Relaxed crystal structures

Tl2Se (P-3m1), relaxed in rev-vdW-DF2:
{"group": "P-3m1", "cell": {"a": 4.492, "c": 5.61}, "sites": [["Tl", "2d", "1/3", "2/3", 0.2881], ["Se", "1a", 0, 0, 0]]}

Tl2CN2 (C2/m), relaxed in rev-vdW-DF2:
{"group": "C2/m", "cell": {"a": 10.301, "b": 3.824, "c": 5.614, "beta": 106.57}, "sites": [["Tl", "4i", 0.3329, 0, 0.3112], ["C", "2a", 0, 0, 0], ["N", "4i", 0.1115, 0, 0.9572]]}

Tl2CN2 (C2/m), relaxed in r2SCAN+rVV10:
{"group": "C2/m", "cell": {"a": 10.252, "b": 3.722, "c": 5.474, "beta": 107.56}, "sites": [["Tl", "4i", 0.3348, 0, 0.3211], ["C", "2a", 0, 0, 0], ["N", "4i", 0.1115, 0, 0.9586]]}

Tl2O (P-4m2), relaxed in rev-vdW-DF2:
{"group": "P-4m2", "cell": {"a": 3.6, "c": 5.972}, "sites": [["Tl", "2g", 0, 0.5, 0.261], ["O", "1a", 0, 0, 0]]}

Tl2O (P-4m2), relaxed in rev-vdW-DF2:
{"group": "P-4m2", "cell": {"a": 7.047, "c": 6.055}, "sites": [["Tl", "4j", 0.2392, 0, 0.7605], ["Tl", "4k", 0.2353, 0.5, 0.7324], ["O", "4j", 0.2669, 0, 0.1589]]}

Tl2S (P31m), relaxed in rev-vdW-DF2:
{"group": "P31m", "cell": {"a": 7.151, "c": 6.104}, "sites": [["Tl", "3c", 0.293, 0, 0.29], ["Tl", "3c", 0.6283, 0, 0.7469], ["S", "1a", 0, 0, 0.9274], ["S", "2b", "1/3", "2/3", 0.0612]]}

Tl2HgO2 (Pbam), relaxed in rev-vdW-DF2:
{"group": "Pbam", "cell": {"a": 11.622, "b": 6.308, "c": 3.702}, "sites": [["Tl", "4g", 0.1542, 0.4921, 0], ["Hg", "2a", 0, 0, 0], ["O", "4g", 0.1557, 0.8669, 0]]}

Tl2HgO2 (Pnnm), relaxed in rev-vdW-DF2:
{"group": "Pnnm", "cell": {"a": 5.194, "b": 11.556, "c": 3.748}, "sites": [["Tl", "4g", 0.022, 0.3503, 0], ["Hg", "2a", 0, 0, 0], ["O", "4g", 0.1966, 0.1502, 0]]}

Tl2HgO2 (Cmce), relaxed in rev-vdW-DF2:
{"group": "Cmce", "cell": {"a": 5.976, "b": 6.259, "c": 12.034}, "sites": [["Tl", "8f", 0, 0.4734, 0.1524], ["Hg", "4a", 0, 0, 0], ["O", "8f", 0, 0.8699, 0.1527]]}

Tl2HgS2 (Cmce), relaxed in rev-vdW-DF2:
{"group": "Cmce", "cell": {"a": 6.47, "b": 7.131, "c": 13.323}, "sites": [["Tl", "8f", 0, 0.4099, 0.1372], ["Hg", "4a", 0, 0, 0], ["S", "8f", 0, 0.8244, 0.1489]]}

Tl2HgO2 (P21/c), relaxed in rev-vdW-DF2:
{"group": "P2_1/c", "cell": {"a": 5.767, "b": 6.133, "c": 6.951, "beta": 68.95}, "sites": [["Tl", "4e", 0.3135, 0.4715, 0.8118], ["Hg", "2a", 0, 0, 0], ["O", "4e", 0.0699, 0.2778, 0.1257]]}

Tl2HgO2 (C2/m), relaxed in rev-vdW-DF2:
{"group": "C2/m", "cell": {"a": 12.687, "b": 3.729, "c": 5.425, "beta": 117.08}, "sites": [["Tl", "4i", 0.3353, 0, 0.3431], ["Hg", "2a", 0, 0, 0], ["O", "4i", 0.1418, 0, 0.9307]]}
